Relaxed structures from a DFT study of a Si dangling bond (backed by three C) near the interface of nitrided SiO2 on the polar faces of 4H-SiC

They can include metastable forms and reference structures, such as a clean host or a free molecule. Learned potentials proposed many of the starting structures, and made any amorphous part.

A reaction's end (C83H5N13O62Si122), relaxed in r2SCAN:
285
Lattice="11.0972 0 0 -0.4268 11.089 0 -0.4669 -0.38 26.8402" pbc="T T T"
C 7.989 0.687 0.535
C 2.03 2.044 0.706
C 6.343 6.502 0.749
C 3.289 7.275 0.687
C 0.212 7.933 0.679
C 10.133 2.924 0.789
N 5.007 1.363 0.916
C 1.218 5.043 0.857
N 8.377 8.771 0.88
N 5.408 9.552 0.859
N 2.452 10.235 0.934
N 10.546 10.956 0.89
N 7.097 3.594 0.963
N 4.196 4.27 0.965
N 9.253 5.81 0.999
Si 7.106 9.993 1.246
Si 9.731 1.12 1.3
Si 6.684 1.888 1.342
Si 5.03 7.839 1.274
Si 1.996 8.537 1.325
Si 10.049 9.274 1.287
Si 1.579 0.31 1.353
Si 3.76 2.574 1.355
Si 0.767 3.317 1.418
Si 8.779 4.121 1.423
Si 5.844 4.763 1.428
Si 2.947 5.501 1.419
Si 8.051 7.062 1.397
Si 4.141 10.744 1.354
Si -0.156 6.235 1.458
C 1.58 0.364 3.242
C 9.685 1.119 3.205
C 6.712 1.842 3.234
C 4.995 7.759 3.191
C 1.994 8.483 3.222
C 10.127 9.225 3.202
C 7.131 10.015 3.177
C 4.144 10.719 3.241
C 3.715 2.577 3.251
C 0.748 3.319 3.285
C 8.833 4.073 3.29
C 5.858 4.814 3.294
C 2.884 5.55 3.287
C -0.117 6.273 3.309
C 7.982 7.043 3.271
Si 8.839 10.472 3.837
Si 6.278 0.126 3.87
Si 3.289 0.855 3.884
Si 0.301 1.59 3.877
Si 8.409 2.338 3.881
Si 5.428 3.075 3.891
Si 2.455 3.814 3.905
Si 10.549 4.546 3.914
Si 7.559 5.314 3.913
Si 4.585 6.049 3.897
Si 1.593 6.772 3.9
Si 9.692 7.524 3.897
Si 6.701 8.283 3.852
Si 3.712 8.992 3.856
Si 0.723 9.724 3.866
C 8.837 10.466 5.745
C 6.277 0.124 5.772
C 3.291 0.859 5.779
C 0.301 1.593 5.769
C 8.413 2.337 5.775
C 5.433 3.079 5.78
C 2.449 3.82 5.789
C 10.55 4.555 5.793
C 7.559 5.31 5.794
C 4.581 6.049 5.785
C 1.589 6.777 5.79
C 9.69 7.523 5.784
C 6.696 8.268 5.761
C 3.712 8.99 5.764
C 0.728 9.722 5.765
Si 1.582 0.356 6.39
Si 9.691 1.096 6.385
Si 6.708 1.845 6.407
Si 3.728 2.586 6.402
Si 0.737 3.321 6.399
Si 8.834 4.07 6.397
Si 5.853 4.81 6.412
Si 2.877 5.549 6.406
Si -0.127 6.29 6.402
Si 7.98 7.036 6.408
Si 4.995 7.77 6.408
Si 2.009 8.499 6.412
Si 10.118 9.244 6.401
Si 7.129 9.985 6.396
Si 4.142 10.715 6.403
C 1.585 0.352 8.272
C 9.69 1.091 8.266
C 6.707 1.849 8.298
C 3.733 2.59 8.283
C 0.736 3.324 8.282
C 8.828 4.076 8.271
C 5.848 4.809 8.301
C 2.878 5.549 8.286
C -0.133 6.295 8.279
C 7.981 7.032 8.302
C 4.992 7.765 8.301
C 2.006 8.499 8.312
C 10.119 9.248 8.297
C 7.127 9.982 8.292
C 4.14 10.714 8.302
Si -0.116 -0.118 8.927
Si 7.987 0.617 8.926
Si 4.997 1.353 8.932
Si 2.034 2.066 8.881
Si 10.094 2.825 8.86
Si 7.131 3.581 8.927
Si 4.144 4.314 8.94
Si 1.164 5.082 8.883
Si 9.267 5.792 8.924
Si 6.272 6.535 8.935
Si 3.288 7.267 8.948
Si 0.291 8.009 8.942
Si 8.412 8.76 8.931
Si 5.42 9.483 8.938
Si 2.43 10.223 8.946
C 2.044 2.056 10.744
C 10.086 2.824 10.711
C 1.164 5.094 10.746
C -0.109 -0.108 10.835
C 7.988 0.622 10.825
C 4.993 1.354 10.829
C 7.138 3.587 10.822
C 4.146 4.316 10.85
C 9.27 5.789 10.828
C 6.274 6.534 10.831
C 8.414 8.768 10.827
C 5.413 9.474 10.84
C 3.278 7.259 10.856
C 0.278 8.006 10.852
C 2.423 10.217 10.861
Si 0.732 3.322 11.15
Si 9.709 1.132 11.434
Si 6.701 1.863 11.436
Si 8.864 4.052 11.434
Si 7.988 7.037 11.432
Si 1.59 0.383 11.5
Si 3.704 2.588 11.459
Si 5.864 4.812 11.471
Si 2.844 5.529 11.485
Si -0.123 6.264 11.483
Si 4.985 7.741 11.486
Si 1.981 8.484 11.482
Si 10.117 9.269 11.472
Si 7.119 9.989 11.45
Si 4.139 10.715 11.461
C 0.734 3.316 12.875
C 9.725 1.16 13.335
C 6.685 1.877 13.306
C 7.995 7.048 13.298
C 7.11 10 13.339
C 3.689 2.6 13.37
C 8.9 4.039 13.357
C 5.902 4.824 13.386
C 2.824 5.492 13.425
C -0.132 6.241 13.438
C 4.966 7.714 13.408
C 1.962 8.473 13.367
C 10.11 9.3 13.383
C 4.136 10.7 13.355
C 1.593 0.405 13.498
Si 6.257 0.154 13.942
Si 0.358 1.827 13.901
Si 8.407 2.348 13.931
Si 2.213 3.725 13.89
Si -0.375 4.371 13.901
Si 7.659 5.321 13.921
Si 3.677 8.968 13.924
Si 8.804 10.543 13.945
Si 3.336 0.878 14.013
Si 5.423 3.122 13.984
Si 4.551 5.956 14.049
Si 9.673 7.572 13.954
Si 6.696 8.255 13.967
Si 1.562 6.718 14.079
Si 0.714 9.731 14.073
C 0.736 3.289 15.196
H 6.706 8.248 15.449
O 7.943 5.442 15.539
O 3.469 8.903 15.547
O 3.65 0.966 15.64
O 8.399 2.178 15.575
O 8.558 10.723 15.583
N 6.311 0.417 15.68
N 5.38 3.11 15.746
O 4.555 5.685 15.693
N 9.497 7.762 15.667
N 0.726 9.412 15.824
N 1.619 6.774 15.86
Si 7.929 0.74 16.2
Si 5.071 1.472 16.292
H 0.721 3.264 16.285
Si 2.116 8.411 16.298
Si 8.987 6.303 16.428
Si 5.016 4.501 16.729
O 10.356 5.423 16.694
Si -0.636 8.762 16.704
Si 0.603 6.239 17.18
H 4.55 9.75 17.256
O 6.126 5.176 17.713
O 0.012 7.665 17.726
O 7.906 0.822 17.782
O 3.919 3.94 17.829
O 8.245 6.75 17.762
O 2.561 8.374 17.829
O 9.739 9.673 17.836
H 4.527 10.25 17.798
O 4.947 1.547 17.913
Si 6.895 6.336 18.532
O 1.156 5.642 18.606
O 6.005 7.68 18.706
O 0.352 0.607 18.779
Si 4.024 2.605 18.758
O 2.556 1.974 18.977
Si 10.046 10.467 19.207
Si 7.662 0.395 19.314
Si 2.495 8.824 19.365
O 2.135 10.401 19.392
O 6.104 10.33 19.457
Si 1.768 0.715 19.563
O 9.078 -0.161 19.814
Si 5.571 8.815 19.779
O 7.449 5.777 19.936
Si 0.692 6.362 20.028
O 3.976 8.735 19.994
O 7.431 1.765 20.137
O 10.15 6.217 20.124
O 1.453 7.815 20.106
O 4.656 2.836 20.219
O -0.349 9.786 20.541
Si 8.817 5.523 20.766
O 8.954 3.899 20.912
O 1.422 0.848 21.156
O 6.231 8.379 21.186
Si 7.937 2.712 21.361
O 1.2 5.626 21.386
Si 5.144 2.621 21.743
Si 0.221 10.652 21.814
O 6.565 3.382 21.93
O 5.445 1.072 22.14
O 7.606 10.392 22.148
O 8.57 6.174 22.215
O 8.661 1.81 22.499
Si 6.609 9.183 22.521
O 3.991 3.114 22.748
O 10.533 0.012 22.761
O 1.277 9.89 22.782
Si 8.978 0.298 22.99
Si 1.297 5.765 22.989
O 5.308 9.806 23.24
O 2.347 6.909 23.435
Si 5.283 0.236 23.518
Si 7.73 6.611 23.502
O 7.334 8.165 23.504
O 1.835 4.359 23.551
O 6.4 5.698 23.658
O -0.098 6.11 23.721
O 3.721 0.223 23.852
Si 3.19 3.649 24.035
Si 2.045 10.347 24.142
O 8.623 -0.012 24.558
O 4.591 7.306 24.684
O 6.143 0.861 24.763
O 4.204 4.668 24.779
Si 5.3 5.851 24.822
O 8.639 6.508 24.813
Si 2.995 7.513 24.779
O 2.584 9.05 24.918
O 1.511 0.116 25.111
O 2.655 2.518 25.063
Si 10.133 6.032 25.087
O -0.049 2.139 25.197
O 8.276 2.349 25.336
Si 7.605 0.849 25.499
O 9.993 4.449 25.452
Si 1.429 1.636 25.67
Si 9.74 2.892 25.81
O 2.528 6.692 26.11
O -0.281 7.128 26.109
O 6.136 5.853 26.199
H 0.796 4.669 26.607

A reaction's end (C83H5N13O62Si122), relaxed in r2SCAN:
285
Lattice="11.0972 0 0 -0.4268 11.089 0 -0.4669 -0.38 26.8402" pbc="T T T"
C 7.987 0.703 0.548
C 2.029 2.059 0.715
C 3.289 7.288 0.695
C 0.21 7.948 0.686
C 10.132 2.939 0.798
C 6.343 6.515 0.755
N 5.007 1.377 0.925
C 1.218 5.058 0.865
N 8.377 8.786 0.887
N 5.408 9.566 0.867
N 2.452 10.25 0.942
N 10.546 10.971 0.898
N 7.097 3.607 0.972
N 4.196 4.284 0.973
N 9.253 5.824 1.006
Si 9.731 1.135 1.31
Si 5.03 7.853 1.28
Si 1.996 8.551 1.332
Si 10.048 9.289 1.296
Si 7.106 10.008 1.255
Si 1.579 0.324 1.361
Si 6.683 1.903 1.353
Si 3.76 2.588 1.363
Si 0.766 3.332 1.427
Si 8.779 4.135 1.431
Si 5.844 4.776 1.436
Si 2.947 5.514 1.427
Si 8.051 7.076 1.403
Si 4.141 10.758 1.362
Si -0.156 6.25 1.466
C 9.686 1.133 3.214
C 6.712 1.856 3.244
C 4.996 7.772 3.197
C 1.995 8.497 3.229
C 10.128 9.239 3.21
C 7.131 10.028 3.185
C 4.144 10.733 3.249
C 1.58 0.378 3.25
C 3.715 2.591 3.259
C 0.748 3.333 3.293
C 8.834 4.088 3.299
C 5.858 4.828 3.302
C 2.885 5.563 3.295
C -0.117 6.287 3.317
C 7.982 7.056 3.278
Si 8.84 10.486 3.845
Si 6.279 0.14 3.878
Si 3.289 0.869 3.892
Si 0.302 1.604 3.885
Si 8.409 2.352 3.889
Si 5.428 3.089 3.899
Si 2.456 3.828 3.913
Si 10.55 4.561 3.922
Si 7.559 5.328 3.921
Si 4.586 6.062 3.905
Si 1.594 6.786 3.907
Si 9.692 7.538 3.905
Si 6.702 8.297 3.859
Si 3.713 9.005 3.863
Si 0.724 9.738 3.873
C 6.279 0.137 5.78
C 3.293 0.872 5.786
C 0.303 1.606 5.777
C 8.415 2.35 5.783
C 5.435 3.093 5.788
C 2.45 3.833 5.796
C 10.551 4.568 5.801
C 7.56 5.324 5.802
C 4.583 6.063 5.792
C 1.59 6.79 5.797
C 9.691 7.536 5.791
C 6.698 8.282 5.769
C 3.714 9.003 5.772
C 0.73 9.736 5.772
C 8.839 10.479 5.753
Si 1.584 0.37 6.397
Si 9.692 1.109 6.393
Si 6.709 1.859 6.415
Si 3.73 2.599 6.41
Si 0.738 3.334 6.407
Si 8.836 4.083 6.405
Si 5.855 4.823 6.419
Si 2.879 5.562 6.413
Si -0.125 6.304 6.409
Si 7.981 7.05 6.416
Si 4.997 7.784 6.415
Si 2.01 8.513 6.419
Si 10.12 9.258 6.409
Si 7.131 9.998 6.404
Si 4.144 10.728 6.41
C 1.587 0.365 8.279
C 9.692 1.105 8.273
C 6.709 1.862 8.305
C 3.736 2.603 8.29
C 0.739 3.337 8.289
C 8.83 4.089 8.278
C 5.851 4.821 8.309
C 2.88 5.562 8.293
C -0.13 6.309 8.287
C 7.984 7.046 8.31
C 4.996 7.778 8.308
C 2.008 8.512 8.319
C 10.122 9.261 8.304
C 7.13 9.995 8.299
C 4.142 10.727 8.309
Si -0.114 -0.105 8.934
Si 7.989 0.629 8.933
Si 5 1.367 8.938
Si 2.037 2.08 8.888
Si 10.096 2.839 8.867
Si 7.134 3.593 8.935
Si 4.147 4.327 8.947
Si 1.166 5.096 8.891
Si 9.271 5.805 8.931
Si 6.275 6.547 8.942
Si 8.415 8.773 8.939
Si 5.423 9.496 8.945
Si 3.29 7.28 8.954
Si 0.295 8.023 8.95
Si 2.433 10.236 8.953
C 10.089 2.838 10.717
C -0.107 -0.095 10.841
C 7.991 0.635 10.832
C 4.995 1.367 10.835
C 2.047 2.07 10.751
C 7.141 3.598 10.831
C 1.167 5.108 10.754
C 9.275 5.802 10.833
C 6.279 6.546 10.838
C 8.418 8.781 10.834
C 5.418 9.486 10.847
C 4.149 4.329 10.857
C 3.281 7.271 10.86
C 0.282 8.02 10.862
C 2.427 10.23 10.867
Si 0.735 3.336 11.157
Si 9.712 1.147 11.439
Si 6.703 1.874 11.444
Si 8.868 4.066 11.441
Si 7.995 7.048 11.437
Si 1.592 0.396 11.504
Si 3.707 2.601 11.465
Si 5.868 4.823 11.48
Si 2.847 5.542 11.491
Si -0.119 6.279 11.492
Si 4.988 7.752 11.49
Si 1.988 8.496 11.489
Si 10.121 9.283 11.48
Si 7.123 10.001 11.459
Si 4.143 10.727 11.465
C 0.736 3.331 12.882
C 9.728 1.177 13.338
C 6.687 1.886 13.315
C 8.004 7.058 13.3
C 7.115 10.01 13.349
C 3.691 2.612 13.376
C 8.903 4.054 13.364
C 5.907 4.833 13.397
C 2.827 5.505 13.431
C 4.969 7.722 13.408
C 1.973 8.486 13.376
C 10.117 9.316 13.393
C 4.14 10.713 13.358
C 1.595 0.419 13.497
C -0.127 6.256 13.451
Si 0.36 1.841 13.906
Si 8.408 2.363 13.934
Si 2.216 3.738 13.897
Si -0.373 4.386 13.909
Si 7.664 5.335 13.931
Si 3.689 8.982 13.932
Si 6.259 0.162 13.953
Si 3.337 0.889 14.012
Si 5.425 3.129 13.995
Si 9.677 7.588 13.967
Si 6.7 8.258 13.961
Si 8.81 10.562 13.953
Si 4.554 5.965 14.058
Si 1.57 6.733 14.088
Si 0.725 9.745 14.075
C 0.737 3.304 15.204
H 6.7 8.213 15.434
O 7.947 5.467 15.547
O 3.639 0.968 15.638
O 8.385 2.205 15.576
O 3.503 8.931 15.559
O 8.571 10.768 15.587
N 6.303 0.415 15.697
O 4.553 5.685 15.701
N 9.502 7.792 15.683
N 5.374 3.106 15.757
N 0.755 9.428 15.823
N 1.634 6.793 15.87
Si 7.924 0.767 16.208
Si 5.057 1.468 16.3
H 0.722 3.278 16.294
Si 2.148 8.432 16.302
Si 8.974 6.337 16.448
Si 5.008 4.498 16.738
O 10.344 5.457 16.717
Si -0.602 8.784 16.703
Si 0.608 6.257 17.185
H 6.807 9.343 17.16
H 7.526 9.248 17.298
O 6.118 5.168 17.723
O 0.035 7.689 17.732
O 7.893 0.891 17.79
O 3.909 3.932 17.835
O 8.196 6.789 17.766
O 2.607 8.416 17.832
O 9.806 9.718 17.829
O 4.901 1.518 17.917
Si 6.856 6.345 18.547
O 1.158 5.655 18.611
Si 3.992 2.592 18.759
O 5.904 7.642 18.755
O 0.247 0.694 18.876
O 2.509 1.995 18.976
Si 10.004 10.484 19.235
Si 7.598 0.375 19.287
O 2.034 10.424 19.346
Si 2.449 8.86 19.364
O 5.986 10.348 19.369
Si 1.709 0.752 19.583
Si 5.504 8.835 19.783
O 8.543 10.797 19.776
O 7.435 5.793 19.944
Si 0.677 6.374 20.027
O 3.913 8.796 20.034
O 10.137 6.208 20.117
O 1.41 7.841 20.094
O 7.417 1.722 20.159
O 4.628 2.806 20.221
O -0.387 9.822 20.576
Si 8.804 5.512 20.759
O 8.93 3.885 20.88
O 1.437 0.859 21.191
O 6.206 8.446 21.178
Si 7.918 2.704 21.356
O 1.193 5.652 21.39
Si 5.126 2.614 21.744
Si 0.212 10.676 21.844
O 6.546 3.383 21.912
O 5.436 1.071 22.16
O 8.573 6.141 22.221
O 7.605 10.418 22.17
O 8.649 1.834 22.515
Si 6.608 9.207 22.528
O 10.53 0.054 22.789
O 3.98 3.118 22.75
O 1.26 9.896 22.806
Si 8.972 0.326 23.014
Si 1.293 5.782 22.994
O 5.32 9.817 23.283
O 2.348 6.921 23.442
Si 5.279 0.245 23.544
O 1.83 4.373 23.548
Si 7.731 6.607 23.497
O 7.343 8.162 23.471
O 6.397 5.702 23.663
O -0.099 6.129 23.729
O 3.716 0.226 23.872
Si 3.183 3.66 24.036
Si 2.037 10.354 24.162
O 8.615 0.008 24.58
O 4.591 7.315 24.692
O 6.135 0.886 24.784
O 4.199 4.677 24.778
Si 5.297 5.858 24.827
O 8.636 6.521 24.814
Si 2.994 7.521 24.788
O 2.577 9.056 24.935
O 1.506 0.127 25.129
O 2.647 2.531 25.066
Si 10.13 6.048 25.093
O -0.054 2.152 25.206
O 8.271 2.37 25.349
Si 7.597 0.871 25.517
O 9.993 4.465 25.459
Si 1.424 1.65 25.68
Si 9.738 2.909 25.82
O 2.529 6.697 26.118
O -0.285 7.145 26.116
O 6.132 5.86 26.205
H 0.797 4.684 26.615

A reaction's end (C83H5N13O62Si122), relaxed in r2SCAN:
285
Lattice="11.0972 0 0 -0.4268 11.089 0 -0.4669 -0.38 26.8402" pbc="T T T"
C 7.991 0.695 0.538
C 2.032 2.052 0.71
C 3.291 7.283 0.691
C 0.214 7.941 0.683
C 10.134 2.933 0.793
C 6.345 6.51 0.752
N 5.009 1.371 0.92
C 1.22 5.052 0.861
N 8.379 8.78 0.883
N 5.41 9.56 0.863
N 2.454 10.243 0.938
N 10.548 10.964 0.894
N 7.099 3.602 0.966
N 4.197 4.278 0.969
N 9.255 5.818 1.002
Si 7.108 10.001 1.25
Si 9.733 1.129 1.304
Si 6.685 1.896 1.346
Si 5.032 7.847 1.278
Si 1.998 8.545 1.329
Si 10.05 9.282 1.291
Si 1.581 0.318 1.357
Si 3.762 2.582 1.359
Si 0.769 3.325 1.422
Si 8.781 4.129 1.427
Si 5.846 4.771 1.432
Si 2.949 5.509 1.423
Si 8.053 7.07 1.4
Si 4.143 10.752 1.358
Si -0.154 6.243 1.462
C 1.581 0.372 3.246
C 9.687 1.127 3.209
C 6.714 1.85 3.238
C 4.997 7.767 3.195
C 1.996 8.491 3.226
C 10.129 9.233 3.206
C 7.133 10.023 3.181
C 4.146 10.727 3.245
C 3.717 2.585 3.255
C 0.749 3.327 3.289
C 8.835 4.082 3.294
C 5.86 4.822 3.298
C 2.886 5.558 3.291
C -0.115 6.281 3.313
C 7.984 7.051 3.275
Si 8.841 10.481 3.841
Si 6.28 0.134 3.874
Si 3.291 0.863 3.888
Si 0.303 1.598 3.881
Si 8.411 2.346 3.885
Si 5.43 3.083 3.895
Si 2.457 3.823 3.909
Si 10.551 4.555 3.918
Si 7.561 5.322 3.917
Si 4.587 6.057 3.901
Si 1.595 6.78 3.904
Si 9.694 7.532 3.901
Si 6.703 8.291 3.855
Si 3.714 9 3.86
Si 0.725 9.732 3.87
C 8.839 10.474 5.749
C 6.279 0.132 5.776
C 3.293 0.867 5.783
C 0.303 1.601 5.773
C 8.415 2.345 5.779
C 5.435 3.087 5.784
C 2.45 3.828 5.793
C 10.552 4.563 5.798
C 7.561 5.318 5.798
C 4.583 6.057 5.789
C 1.591 6.785 5.794
C 9.691 7.531 5.788
C 6.698 8.277 5.765
C 3.714 8.998 5.769
C 0.73 9.73 5.769
Si 1.584 0.364 6.394
Si 9.692 1.104 6.389
Si 6.71 1.854 6.411
Si 3.73 2.594 6.407
Si 0.739 3.329 6.404
Si 8.836 4.078 6.402
Si 5.855 4.818 6.415
Si 2.879 5.557 6.41
Si -0.125 6.298 6.406
Si 7.982 7.044 6.412
Si 4.997 7.779 6.412
Si 2.01 8.508 6.416
Si 10.12 9.253 6.405
Si 7.131 9.993 6.4
Si 4.144 10.723 6.407
C 1.587 0.36 8.276
C 9.692 1.1 8.27
C 6.708 1.858 8.302
C 3.735 2.598 8.287
C 0.738 3.332 8.286
C 8.83 4.084 8.275
C 5.85 4.817 8.305
C 2.88 5.558 8.29
C -0.131 6.304 8.283
C 7.983 7.041 8.306
C 4.995 7.774 8.305
C 2.008 8.507 8.316
C 10.121 9.256 8.301
C 7.129 9.99 8.296
C 4.142 10.723 8.306
Si -0.114 -0.11 8.931
Si 7.989 0.625 8.93
Si 4.999 1.362 8.936
Si 2.036 2.074 8.885
Si 10.096 2.833 8.864
Si 7.133 3.589 8.931
Si 4.146 4.322 8.944
Si 1.165 5.09 8.887
Si 9.269 5.8 8.928
Si 6.274 6.543 8.939
Si 0.293 8.017 8.947
Si 8.414 8.768 8.935
Si 5.422 9.491 8.942
Si 3.29 7.275 8.952
Si 2.432 10.231 8.95
C 2.046 2.064 10.748
C 10.088 2.832 10.715
C 1.166 5.102 10.75
C -0.107 -0.1 10.839
C 7.99 0.631 10.829
C 4.994 1.362 10.833
C 7.139 3.595 10.826
C 9.272 5.797 10.832
C 6.276 6.543 10.835
C 8.415 8.776 10.831
C 5.415 9.482 10.844
C 4.148 4.324 10.854
C 3.28 7.268 10.86
C 0.279 8.014 10.857
C 2.425 10.226 10.865
Si 0.734 3.33 11.154
Si 9.711 1.141 11.438
Si 6.702 1.872 11.44
Si 8.866 4.061 11.439
Si 7.99 7.045 11.436
Si 1.592 0.391 11.504
Si 3.706 2.596 11.463
Si 5.866 4.82 11.475
Si 2.846 5.537 11.489
Si -0.121 6.273 11.487
Si 4.987 7.749 11.49
Si 1.983 8.492 11.486
Si 10.119 9.277 11.476
Si 7.121 9.997 11.454
Si 4.141 10.723 11.465
C 0.735 3.324 12.879
C 9.727 1.168 13.339
C 6.687 1.886 13.309
C 7.997 7.056 13.302
C 7.112 10.008 13.343
C 3.69 2.608 13.374
C 8.901 4.047 13.361
C 5.904 4.833 13.39
C 2.825 5.501 13.429
C -0.13 6.249 13.442
C 4.968 7.722 13.412
C 1.963 8.481 13.372
C 10.112 9.309 13.388
C 4.137 10.709 13.359
C 1.595 0.413 13.502
Si 6.259 0.163 13.946
Si 0.36 1.835 13.905
Si 8.409 2.356 13.935
Si 2.215 3.733 13.894
Si -0.373 4.38 13.905
Si 7.661 5.329 13.926
Si 3.679 8.976 13.928
Si 8.806 10.551 13.949
Si 3.338 0.887 14.017
Si 5.424 3.131 13.988
Si 9.675 7.58 13.959
Si 6.697 8.263 13.972
Si 4.552 5.965 14.053
Si 1.563 6.726 14.083
Si 0.716 9.739 14.077
C 0.737 3.298 15.2
O 7.944 5.45 15.543
H 6.705 8.258 15.454
O 3.651 0.975 15.643
O 8.401 2.186 15.579
O 3.471 8.911 15.551
O 8.559 10.732 15.587
N 6.312 0.426 15.683
N 5.382 3.119 15.75
O 4.556 5.694 15.697
N 9.499 7.77 15.672
N 0.729 9.42 15.829
N 1.621 6.782 15.864
Si 7.93 0.748 16.204
Si 5.073 1.481 16.296
H 0.723 3.273 16.29
Si 2.118 8.419 16.302
Si 8.988 6.311 16.433
Si 5.018 4.51 16.733
O 10.357 5.431 16.699
Si -0.634 8.77 16.708
Si 0.604 6.247 17.184
H 4.56 9.76 17.257
O 6.127 5.186 17.718
O 0.015 7.674 17.731
O 7.904 0.829 17.786
O 3.92 3.948 17.833
O 8.245 6.759 17.766
O 2.564 8.381 17.833
O 9.741 9.681 17.84
H 4.52 10.258 17.8
O 4.947 1.554 17.917
Si 6.895 6.345 18.536
O 1.157 5.649 18.611
O 6.006 7.69 18.71
O 0.352 0.615 18.783
Si 4.025 2.613 18.762
O 2.557 1.982 18.979
Si 10.047 10.475 19.211
Si 7.662 0.403 19.319
Si 2.496 8.832 19.369
O 2.136 10.409 19.394
O 6.104 10.337 19.463
Si 1.769 0.723 19.566
O 9.079 -0.151 19.818
Si 5.572 8.822 19.786
O 7.449 5.786 19.94
Si 0.693 6.37 20.032
O 3.977 8.743 20
O 7.431 1.773 20.14
O 10.151 6.224 20.128
O 1.453 7.824 20.11
O 4.655 2.843 20.223
O -0.348 9.794 20.545
Si 8.817 5.532 20.77
O 8.954 3.908 20.916
O 1.425 0.856 21.159
O 6.231 8.387 21.192
Si 7.937 2.721 21.365
O 1.2 5.634 21.39
Si 5.144 2.629 21.747
Si 0.223 10.662 21.818
O 6.565 3.39 21.933
O 5.446 1.08 22.145
O 8.571 6.184 22.219
O 7.608 10.399 22.152
O 8.66 1.819 22.503
Si 6.611 9.191 22.526
O 10.535 0.023 22.764
O 3.991 3.122 22.752
O 1.278 9.898 22.787
Si 8.979 0.307 22.994
Si 1.298 5.773 22.994
O 5.311 9.815 23.246
O 2.348 6.917 23.439
Si 5.284 0.244 23.523
Si 7.731 6.619 23.506
O 7.336 8.174 23.509
O 1.835 4.367 23.555
O 6.401 5.706 23.662
O -0.097 6.119 23.724
O 3.723 0.231 23.857
Si 3.191 3.658 24.039
Si 2.046 10.355 24.147
O 8.624 -0.003 24.562
O 4.593 7.314 24.688
O 6.144 0.871 24.768
O 4.206 4.676 24.782
Si 5.301 5.859 24.825
O 8.64 6.514 24.818
Si 2.996 7.521 24.783
O 2.585 9.058 24.922
O 1.513 0.124 25.116
O 2.657 2.526 25.067
Si 10.134 6.04 25.091
O -0.047 2.147 25.201
O 8.278 2.358 25.34
Si 7.606 0.857 25.503
O 9.996 4.457 25.456
Si 1.43 1.644 25.674
Si 9.742 2.9 25.814
O 2.53 6.7 26.113
O -0.279 7.137 26.113
O 6.137 5.862 26.202
H 0.798 4.677 26.611
